Relaxed structures from a DFT study of gaseous PtF5; name: platinum pentafluoride

They can include metastable forms and fragments. An ion may have rearranged or come apart. Learned potentials proposed many of the starting structures.

The cation of PtF5 (5 F and 1 Pt atoms, charge +1, triplet), relaxed in ωB97X-D3(BJ):
6
pbc="F F F"
Pt -0.18 0.07 -0.028
F -0.352 -0.904 -1.578
F -1.119 -1.191 0.863
F 1.484 -0.578 0.226
F 0.229 1.539 -0.998
F -0.062 1.063 1.515

The anion of PtF5 (5 F and 1 Pt atoms, charge -1, singlet), relaxed in ωB97X-D3(BJ):
6
pbc="F F F"
Pt -0.032 0.211 -0.101
F -1.754 -0.267 -0.828
F 0.216 -1.453 0.695
F 0.808 -0.326 -1.754
F -0.9 0.949 1.456
F 1.662 0.887 0.532
